Relaxed structures: R-3m MgAl2Se4(0001) on R-3m YOF(0001)

1 cell of MgAl2Se4(0001) on 1 of YOF(0001), with [2-1-10] along [1-210]; the film is strained by −2.3% and −2.3% in the plane and +1.6% along its normal. The learned potential PET-MAD placed the film on the substrate, for up to three pairs of terminations. DFT then relaxed up to 6 Å on each side of the interface, with the rest of the substrate held and the rest of the film rigid, and the same atoms of each slab alone.

The interface (4 Al, 6 F, 2 Mg, 6 O, 8 Se and 6 Y atoms), relaxed in r2SCAN+rVV10:
32
Lattice="3.786 0 0 -1.893 3.2788 0 0 0 56" pbc="T T F"
F 1.896 1.097 6.657
Y 0 2.186 7.719
O 0.002 0 8.29
O 0.001 2.186 9.975
Y 3.785 0.001 10.538
F 1.893 1.093 11.597
F 0 0 12.954
Y 1.893 1.093 14
O 0 2.186 14.556
O 1.893 1.093 16.273
Y 0 2.186 16.828
F 0 0 17.874
F -0.001 2.187 19.24
Y 3.784 0.001 20.284
O 1.891 1.094 20.847
O 3.784 0.002 22.537
Y 1.891 1.094 23.097
F -0.003 2.188 24.148
Se 1.883 1.101 26.623
Al -0.01 2.195 27.698
Se -0.014 2.199 29.979
Mg 1.878 1.106 31.445
Se 3.772 0.013 32.907
Al 3.773 0.014 35.189
Se 1.88 1.107 36.283
Se 3.772 0.014 39.673
Al 1.879 1.106 40.768
Se 1.878 1.106 43.049
Mg 3.771 0.013 44.513
Se -0.013 2.199 45.973
Al 0.004 2.194 48.252
Se 0.004 0.008 49.35

The strained slab of R-3m MgAl2Se4(0001) alone (4 Al, 2 Mg and 8 Se atoms), relaxed in r2SCAN+rVV10:
14
Lattice="3.786 0 0 -1.893 3.2788 0 0 0 35.84" pbc="T T F"
Se 1.881 1.095 6.549
Al -0.013 2.187 7.648
Se -0.02 2.208 9.926
Mg 1.872 1.116 11.385
Se 3.766 0.023 12.848
Al 3.767 0.024 15.129
Se 1.874 1.117 16.224
Se 3.766 0.024 19.614
Al 1.873 1.116 20.708
Se 1.872 1.116 22.989
Mg 3.765 0.023 24.453
Se -0.019 2.209 25.913
Al -0.003 2.203 28.192
Se -0.002 0.018 29.291
